Relaxed point defects in AgLa3SnSe7 (P63)

Each is one defect in a periodic cell, named by the atoms that it adds and removes. Nearby atoms may have rearranged, and its site needn't be the most stable one. Unless it was free, the lattice is the bulk crystal's, which may come from another functional.

La in place of one Se atom (Ag4La13Se27Sn4, charge +5), relaxed in r2SCAN+rVV10:
48
Lattice="10.839 0 0 5.4195 9.3868 0 0 0 12.5209" pbc="T T T"
Ag 5.416 9.341 0.024
Se 3.548 4.505 1.096
Se 5.112 0.825 1.167
Se 7.596 4.094 1.352
Se 10.686 6.182 1.694
Sn 5.38 3.14 2.181
La 10.431 3.14 2.374
La 13.571 7.275 2.441
La 8.488 8.235 2.527
Se 8.513 0.93 2.831
Se 2.011 1.557 2.91
Se 5.747 6.801 2.954
Ag 5.421 9.317 3.187
Se 11.146 8.584 4.204
Se 12.636 4.876 4.287
Se 5.394 3.175 4.68
La 9.279 5.288 5.529
Sn 12.155 6.887 5.734
La 7.562 1.357 5.773
La 2.736 2.138 5.817
Se 10.429 2.536 5.877
La 5.417 5.948 5.916
Se 7.803 7.933 5.86
Ag 0.297 0.043 6.203
Se 14.255 8.079 6.402
Se 5.062 0.755 7.355
Se 7.462 4.086 7.371
Se 3.382 4.483 7.561
Se 10.795 6.222 7.804
Sn 5.263 3.022 8.479
Se 1.977 1.477 8.995
La 8.481 8.065 9.02
Se 8.413 1.037 9.123
La 10.393 3.272 9.064
Se 5.679 6.836 9.112
La 13.514 7.315 9.306
Ag 16.169 9.359 9.273
Se 8.639 5.314 10.497
Se 11.035 8.541 10.643
Se 12.593 4.821 10.667
Se 5.422 3.13 10.936
Sn 10.694 6.219 11.677
La 2.715 2.042 12.006
La 7.666 1.309 12.096
Se 10.515 2.44 12.109
La 5.898 5.997 12.09
Se 14.223 7.844 12.198
Se 7.738 8.387 12.182

La in place of one Se atom (Ag4La13Se27Sn4, charge -1), loosely relaxed in r2SCAN+rVV10:
48
Lattice="10.839 0 0 5.4195 9.3868 0 0 0 12.5209" pbc="T T T"
Ag 5.439 9.235 0.017
Se 5.17 0.805 0.962
Se 7.568 3.927 1.1
Se 3.683 4.478 1.159
Se 10.898 6.28 1.568
Sn 5.479 3.028 2.215
La 10.397 3.374 2.498
La 8.564 8.028 2.519
Se 2.101 1.458 2.705
La 13.595 7.222 2.845
Se 8.604 1.017 2.893
Se 5.744 6.896 2.887
Ag 0.069 0.04 3.477
Se 11.128 9.04 3.892
Se 12.658 4.629 4.051
Se 8.726 5.485 4.129
Se 5.574 3.208 4.739
La 2.947 2.028 5.581
La 6.138 5.96 5.812
Sn 10.245 7.66 5.833
La 7.684 1.138 5.855
Se 14.357 7.766 5.976
La 10.678 4.499 6.104
Se 7.638 8.509 6.062
Ag 10.813 1.039 6.366
Se 8.059 3.813 7.311
Se 5.133 0.725 7.418
Se 2.498 4.205 7.505
Sn 5.298 3.46 8.168
Se 10.718 6.128 8.413
La 13.465 7.145 8.909
Se 5.67 6.57 9.002
Se 8.542 0.807 9.071
La 8.501 7.9 9.195
Ag 5.413 9.136 9.247
Se 2.059 1.239 9.308
La 10.618 3.148 9.302
Se 11.157 8.557 10.614
Se 5.427 3.03 10.719
Se 12.806 4.777 10.789
Se 8.672 5.159 10.759
Sn 10.861 6.218 11.604
La 7.717 1.214 11.994
La 5.832 5.85 12.043
La 2.801 2.023 12.101
Se 10.572 2.371 12.231
Se 7.753 8.231 12.196
Se 14.217 7.773 12.334

La in place of one Se atom (Ag4La13Se27Sn4, charge +2, atomic moments summing to 0.5 μB), loosely relaxed in r2SCAN+rVV10:
48
Lattice="10.839 0 0 5.4195 9.3868 0 0 0 12.5209" pbc="T T T"
Ag 0.029 0.007 0.088
Se 5.187 0.807 1.054
Se 3.479 4.532 1.078
Se 7.481 4.021 1.234
Se 10.831 6.256 1.625
Sn 5.227 3.069 2.157
La 10.975 3.336 2.586
La 8.744 8.219 2.704
La 13.598 7.392 2.796
Se 8.703 1.219 2.962
Se 2.254 1.471 2.963
Se 5.962 6.782 3.024
Ag 5.526 9.338 3.237
La 8.036 4.517 4.122
Se 11.243 8.624 4.286
Se 12.954 4.945 4.379
Se 5.406 3.134 4.683
Sn 10.751 6.17 5.157
La 7.649 1.182 5.944
La 2.676 2.069 5.924
Se 10.48 2.667 5.881
Se 7.724 8.273 5.982
La 5.499 6.128 6.068
Se 14.164 7.943 6.105
Ag 10.842 0.09 6.214
Se 7.56 4.113 7.267
Se 5.092 0.829 7.433
Se 3.458 4.507 7.564
Se 10.884 6.333 7.719
Sn 5.42 3.146 8.435
La 10.424 3.457 8.915
Se 1.998 1.507 9.028
La 8.548 8.017 8.953
Se 8.479 1.088 9.114
La 13.471 7.379 9.056
Se 5.663 6.874 9.163
Ag 10.791 0.023 9.317
Se 12.661 4.897 10.562
Se 8.663 5.326 10.58
Se 11.085 8.59 10.593
Se 5.517 3.171 10.915
Sn 10.788 6.266 11.617
La 2.766 2.026 11.899
La 7.801 1.348 12.088
La 5.867 6.076 12.117
Se 10.625 2.524 12.215
Se 7.771 8.393 12.274
Se 14.223 7.897 12.371

La in place of one Se atom (Ag4La13Se27Sn4, charge +4, atomic moments summing to 0.7 μB), relaxed in r2SCAN+rVV10:
48
Lattice="10.839 0 0 5.4195 9.3868 0 0 0 12.5209" pbc="T T T"
Se 3.545 4.512 1.095
Se 5.101 0.829 1.184
Se 7.575 4.052 1.33
Se 10.672 6.176 1.666
Sn 5.359 3.14 2.201
La 10.363 3.107 2.379
La 13.54 7.224 2.535
La 8.549 8.28 2.572
Se 8.461 0.873 2.837
Se 1.973 1.545 2.872
Se 5.822 6.782 2.961
Ag 5.398 9.29 3.141
Se 12.545 4.725 4.184
Se 11.157 8.194 4.428
Se 5.387 3.213 4.695
La 9.381 5.46 5.419
La 7.54 1.337 5.776
La 2.72 2.18 5.801
Se 10.391 2.599 5.86
Se 7.842 8.082 5.879
La 5.552 6.029 5.962
Sn 12.438 6.513 5.998
Ag 0.32 0.14 6.169
Se 14.401 8.164 6.25
Se 7.544 4.096 7.343
Se 5.05 0.791 7.354
Se 3.354 4.621 7.486
Se 10.619 6.166 7.862
Sn 5.304 3.104 8.43
Se 1.961 1.536 8.978
La 10.322 3.299 9.036
La 8.478 8.113 9.028
Se 8.391 1.013 9.116
Se 5.689 6.861 9.149
Ag 10.754 0.005 9.265
La 13.528 7.332 9.253
Se 8.598 5.337 10.526
Se 12.577 4.824 10.627
Se 11.041 8.541 10.629
Se 5.401 3.136 10.916
Sn 10.692 6.215 11.656
La 2.691 2.062 12
La 7.635 1.277 12.093
Se 10.484 2.436 12.099
La 5.896 6.005 12.123
Se 14.187 7.814 12.23
Se 7.73 8.413 12.203
Ag 16.219 9.328 12.511

La in place of one Ag atom (Ag3La13Se28Sn4, charge +2), loosely relaxed in r2SCAN+rVV10:
48
Lattice="10.839 0 0 5.4195 9.3868 0 0 0 12.5209" pbc="T T T"
La 16.244 9.369 1.036
Se 5.069 0.834 1.073
Se 7.58 3.984 1.117
Se 3.618 4.569 1.083
Se 10.83 6.256 1.492
Sn 5.418 3.118 2.157
La 10.326 3.469 2.718
La 13.487 7.217 2.696
La 8.677 8.076 2.711
Se 8.601 0.933 2.819
Se 1.921 1.479 2.816
Se 5.742 6.977 2.826
Se 11.188 8.583 4.248
Ag 5.423 9.375 4.199
Se 12.669 4.809 4.253
Se 8.685 5.418 4.277
Se 5.398 3.109 4.635
Sn 10.856 6.277 5.316
La 7.693 1.284 5.813
La 2.677 2.084 5.821
La 5.884 6.025 5.817
Se 10.511 2.48 5.963
Se 14.248 7.85 5.955
Se 7.736 8.419 5.955
Ag 5.414 9.371 6.917
Se 5.11 0.802 7.345
Se 7.581 4.014 7.366
Se 3.581 4.555 7.356
Se 10.841 6.264 7.786
Sn 5.421 3.116 8.344
La 10.361 3.357 8.921
La 13.575 7.302 8.905
La 8.562 8.116 8.92
Se 8.502 0.979 9.066
Se 2.025 1.549 9.066
Se 5.744 6.89 9.063
Ag 10.843 0.015 9.722
Se 12.678 4.842 10.474
Se 8.699 5.391 10.482
Se 11.156 8.573 10.482
Se 5.407 3.125 10.834
Sn 10.852 6.271 11.519
La 7.579 1.297 11.954
La 2.741 2.173 11.952
La 5.931 5.926 11.95
Se 10.5 2.484 12.174
Se 14.242 7.832 12.186
Se 7.738 8.427 12.173

La in place of one Sn atom (Ag4La13Se28Sn3, charge -1), loosely relaxed in r2SCAN+rVV10:
48
Lattice="10.839 0 0 5.4195 9.3868 0 0 0 12.5209" pbc="T T T"
Se 5.087 0.855 1.091
Se 7.547 3.975 1.119
Se 3.631 4.549 1.103
Se 10.838 6.258 1.584
Sn 5.421 3.116 2.211
La 10.361 3.373 2.728
La 13.561 7.284 2.713
La 8.577 8.109 2.724
Se 8.517 0.994 2.814
Se 2.033 1.528 2.822
Se 5.724 6.881 2.821
Ag 0.006 0.006 3.063
Se 12.823 4.753 4.185
Se 8.527 5.271 4.2
Se 11.147 8.769 4.151
Se 5.411 3.132 4.697
La 10.826 6.295 5.499
La 7.659 1.275 5.774
La 2.685 2.124 5.784
La 5.916 5.995 5.788
Se 10.514 2.54 6.016
Se 14.174 7.823 6.017
Se 7.8 8.37 6.003
Ag 5.414 9.365 6.223
Se 5.099 0.809 7.386
Se 7.58 3.999 7.419
Se 3.598 4.551 7.4
Se 10.841 6.248 8.247
Sn 5.424 3.11 8.442
Se 8.486 0.976 9.126
Se 2.036 1.551 9.127
La 10.379 3.352 9.071
Se 5.75 6.862 9.124
La 13.562 7.305 9.064
La 8.558 8.093 9.073
Ag 0.005 0.005 9.335
Se 12.718 4.806 10.643
Se 11.147 8.619 10.645
Se 8.657 5.35 10.665
Se 5.411 3.117 10.922
Sn 10.848 6.266 11.611
La 7.684 1.271 12.109
La 2.684 2.099 12.108
La 5.903 6.023 12.114
Se 7.766 8.408 12.244
Se 10.504 2.513 12.254
Se 14.227 7.826 12.252
Ag 5.413 9.374 12.465

Sn in place of one Se atom (Ag4La12Se27Sn5, charge -2), loosely relaxed in r2SCAN+rVV10:
48
Lattice="10.839 0 0 5.4195 9.3868 0 0 0 12.5209" pbc="T T T"
Se 5.056 0.766 1.078
Se 3.538 4.549 1.06
Se 7.444 3.908 1.187
Se 9.97 5.916 2.06
Sn 5.282 3.044 2.161
La 10.504 3.156 2.74
La 13.471 7.238 2.701
Se 8.502 0.905 2.788
Se 5.663 6.854 2.822
Se 2.074 1.543 2.923
La 8.538 8.217 2.91
Ag 5.434 9.345 3.115
Sn 8.349 4.954 4.207
Se 12.8 4.855 4.31
Se 11.201 8.558 4.306
Se 5.355 3.126 4.651
Sn 10.705 6.139 5.258
La 7.748 1.388 5.739
La 5.765 6.113 5.826
La 2.703 2.127 5.899
Se 10.587 2.529 6.044
Se 14.209 7.941 6.027
Se 7.791 8.397 6.025
Ag 0.033 0.012 6.281
Se 5.196 0.873 7.346
Se 7.614 4.137 7.33
Se 3.624 4.581 7.415
Se 10.953 6.341 7.808
Sn 5.492 3.163 8.411
La 10.445 3.512 9.036
La 13.551 7.358 9.021
Se 8.561 1.101 9.106
Se 2.112 1.537 9.072
Se 5.773 6.901 9.133
La 8.682 8.039 9.052
Ag 0.045 0.049 9.353
Se 12.775 4.834 10.459
Se 11.212 8.664 10.512
Se 8.864 5.462 10.686
Se 5.488 3.172 10.903
La 7.683 1.267 12.049
La 2.697 2.12 11.964
Sn 11.108 6.359 11.96
La 5.986 6.052 12.091
Se 10.536 2.54 12.233
Se 14.252 7.829 12.256
Se 7.773 8.452 12.271
Ag 10.842 0.017 12.465

Sn in place of one Se atom (Ag4La12Se27Sn5, charge -1, atomic moments summing to 0.6 μB), loosely relaxed in r2SCAN+rVV10:
48
Lattice="10.839 0 0 5.4195 9.3868 0 0 0 12.5209" pbc="T T T"
Se 5.07 0.793 1.076
Se 3.56 4.558 1.082
Se 7.478 3.886 1.196
Se 10.055 5.93 2.008
Sn 5.301 3.06 2.185
La 10.502 3.149 2.675
La 13.546 7.237 2.742
Se 8.537 0.902 2.827
La 8.624 8.308 2.795
Se 2.063 1.569 2.906
Se 5.808 6.816 2.867
Ag 5.465 9.311 3.126
Sn 8.371 5.043 4.195
Se 12.769 4.854 4.314
Se 11.237 8.582 4.286
Se 5.356 3.12 4.679
Sn 10.745 6.207 5.291
La 7.701 1.314 5.811
La 2.679 2.139 5.901
La 5.74 6.084 5.911
Se 10.514 2.567 5.976
Se 14.227 7.909 6.025
Se 7.787 8.377 5.98
Ag 0.032 0.035 6.232
Se 7.587 4.095 7.347
Se 5.137 0.855 7.367
Se 3.586 4.568 7.455
Se 10.953 6.347 7.827
Sn 5.462 3.143 8.434
La 10.42 3.5 9.019
La 8.665 8.064 9.034
Se 8.543 1.073 9.089
Se 2.068 1.559 9.055
Se 5.773 6.896 9.138
La 13.557 7.338 9.051
Ag 0.031 0.041 9.323
Se 12.734 4.837 10.503
Se 11.202 8.666 10.515
Se 8.822 5.453 10.652
Se 5.473 3.164 10.921
Sn 11.025 6.364 11.913
La 7.688 1.252 12.047
La 2.692 2.132 11.966
La 6.001 6.042 12.105
Se 10.525 2.522 12.206
Se 7.783 8.464 12.245
Se 14.254 7.813 12.283
Ag 0.002 0.001 12.464

Sn in place of one Ag atom (Ag3La12Se28Sn5, charge +3), loosely relaxed in r2SCAN+rVV10:
48
Lattice="10.839 0 0 5.4195 9.3868 0 0 0 12.5209" pbc="T T T"
Sn 10.829 0.013 0.868
Se 5.08 0.815 1.116
Se 3.589 4.554 1.128
Se 7.57 3.992 1.169
Se 10.837 6.26 1.557
Sn 5.408 3.111 2.194
Se 8.522 0.955 2.776
Se 1.982 1.539 2.784
La 10.352 3.423 2.789
Se 5.759 6.877 2.788
La 13.526 7.233 2.775
La 8.631 8.092 2.779
Ag 5.424 9.357 3.569
Se 12.675 4.811 4.297
Se 8.689 5.401 4.31
Se 11.176 8.583 4.283
Se 5.399 3.111 4.668
Sn 10.85 6.275 5.336
La 7.675 1.28 5.841
La 2.677 2.108 5.848
La 5.9 6.011 5.843
Se 14.24 7.828 5.936
Se 7.756 8.426 5.928
Se 10.491 2.508 5.953
Ag 16.25 9.379 6.379
Se 5.107 0.805 7.384
Se 7.581 4.013 7.407
Se 3.581 4.559 7.391
Se 10.846 6.267 7.814
Sn 5.419 3.119 8.385
La 10.362 3.36 8.895
La 13.579 7.308 8.88
La 8.564 8.108 8.885
Se 8.501 0.98 9.097
Se 2.032 1.559 9.097
Se 5.755 6.877 9.089
Ag 0.01 0.012 9.317
Se 11.137 8.568 10.543
Se 12.693 4.866 10.554
Se 8.703 5.373 10.589
Se 5.408 3.121 10.876
Sn 10.852 6.275 11.594
La 7.566 1.328 12.022
La 2.779 2.158 12.008
La 5.898 5.896 12.025
Se 10.541 2.346 12.325
Se 14.382 7.97 12.343
Se 7.561 8.463 12.323

Sn in place of one Ag atom (Ag3La12Se28Sn5, charge +1), relaxed in r2SCAN+rVV10:
48
Lattice="10.839 0 0 5.4195 9.3868 0 0 0 12.5209" pbc="T T T"
Sn 16.248 9.38 0.855
Se 5.074 0.827 1.1
Se 7.573 3.979 1.133
Se 3.618 4.567 1.107
Se 10.837 6.259 1.543
Sn 5.42 3.113 2.192
La 10.351 3.386 2.72
La 13.555 7.268 2.709
La 8.595 8.107 2.721
Se 8.483 0.982 2.87
Se 2.029 1.556 2.875
Se 5.757 6.857 2.881
Ag 0.002 0.003 3.727
Se 12.67 4.832 4.266
Se 8.695 5.394 4.277
Se 11.162 8.572 4.26
Se 5.4 3.116 4.673
Sn 10.847 6.273 5.323
La 7.681 1.277 5.828
La 2.672 2.095 5.837
La 5.891 6.024 5.838
Se 10.502 2.509 5.98
Se 14.223 7.832 5.981
Se 7.76 8.411 5.976
Ag 16.248 9.371 6.528
Se 5.106 0.805 7.381
Se 7.578 4.012 7.399
Se 3.584 4.553 7.392
Se 10.838 6.263 7.804
Sn 5.422 3.115 8.392
La 10.357 3.355 8.941
La 13.574 7.301 8.934
La 8.559 8.113 8.942
Se 8.491 0.986 9.102
Se 2.032 1.556 9.094
Se 5.752 6.873 9.095
Ag 10.843 0.01 9.44
Se 12.667 4.842 10.512
Se 8.698 5.39 10.532
Se 11.153 8.567 10.524
Se 5.415 3.121 10.885
Sn 10.848 6.269 11.578
La 7.62 1.28 12.026
La 2.725 2.147 12.014
La 5.922 5.963 12.024
Se 10.526 2.477 12.186
Se 14.26 7.848 12.18
Se 7.721 8.44 12.184

Sn in place of one Ag atom (Ag3La12Se28Sn5, charge +2, atomic moments summing to 0.7 μB), relaxed in r2SCAN+rVV10:
48
Lattice="10.839 0 0 5.4195 9.3868 0 0 0 12.5209" pbc="T T T"
Sn 16.249 9.384 0.844
Se 5.075 0.82 1.107
Se 7.571 3.984 1.149
Se 3.603 4.56 1.121
Se 10.836 6.26 1.55
Sn 5.414 3.111 2.192
La 13.542 7.255 2.75
Se 8.497 0.968 2.822
Se 2.012 1.554 2.833
La 10.346 3.401 2.758
Se 5.757 6.871 2.832
La 8.608 8.102 2.755
Ag 5.423 9.383 3.639
Se 12.67 4.823 4.281
Se 8.69 5.399 4.293
Se 11.167 8.577 4.274
Se 5.402 3.116 4.67
Sn 10.846 6.273 5.331
La 7.682 1.28 5.828
La 2.678 2.099 5.834
La 5.893 6.021 5.835
Se 10.499 2.508 5.967
Se 14.23 7.831 5.962
Se 7.758 8.416 5.956
Ag 16.25 9.375 6.454
Se 5.11 0.805 7.38
Se 7.578 4.013 7.401
Se 3.584 4.554 7.39
Se 10.842 6.264 7.811
Sn 5.421 3.116 8.39
La 10.362 3.355 8.915
La 13.578 7.305 8.906
La 8.562 8.11 8.911
Se 8.497 0.983 9.1
Se 2.034 1.556 9.098
Se 5.754 6.874 9.094
Ag 0.008 0.011 9.375
Se 12.681 4.855 10.533
Se 11.142 8.567 10.532
Se 8.703 5.377 10.561
Se 5.41 3.122 10.883
Sn 10.85 6.271 11.586
La 7.59 1.307 12.027
La 2.753 2.153 12.017
La 5.911 5.928 12.032
Se 10.534 2.403 12.258
Se 14.324 7.915 12.266
Se 7.641 8.449 12.256

Sn in place of one La atom (Ag4La11Se28Sn5, charge +1), relaxed in r2SCAN+rVV10:
48
Lattice="10.839 0 0 5.4195 9.3868 0 0 0 12.5209" pbc="T T T"
Ag 10.818 0.016 0.085
Se 7.497 4.056 1.14
Se 3.532 4.568 1.149
Se 5.07 0.844 1.185
Se 10.829 6.187 1.57
Sn 5.386 3.169 2.206
Sn 10.491 3.39 2.666
La 13.608 7.249 2.71
La 8.553 8.086 2.703
Se 8.652 1.295 2.932
Se 1.899 1.6 2.871
Se 5.764 6.82 2.877
Ag 5.384 9.302 3.198
Se 12.646 4.774 4.237
Se 8.831 5.249 4.186
Se 11.192 8.602 4.215
Se 5.388 3.09 4.696
Sn 10.889 6.293 5.304
La 7.731 1.32 5.88
La 2.68 2.058 5.87
La 5.832 5.959 5.851
Se 7.814 8.298 5.921
Se 14.209 7.822 5.973
Se 10.562 2.441 6.123
Ag 5.459 9.29 6.267
Se 5.118 0.797 7.4
Se 7.558 4.015 7.441
Se 3.55 4.535 7.417
Se 10.844 6.269 7.791
Sn 5.398 3.104 8.457
La 10.377 3.367 8.981
La 13.557 7.313 8.975
La 8.561 8.101 8.979
Se 5.731 6.886 9.098
Se 8.495 1.002 9.19
Se 2.04 1.536 9.163
Ag 10.839 0.016 9.434
Se 12.671 4.856 10.543
Se 8.7 5.388 10.563
Se 11.137 8.586 10.552
Se 5.385 3.142 10.942
Sn 10.845 6.289 11.599
La 7.647 1.331 12.135
La 2.671 2.097 12.115
La 5.864 6.045 12.086
Se 14.201 7.883 12.313
Se 7.744 8.418 12.261
Se 10.499 2.559 12.436
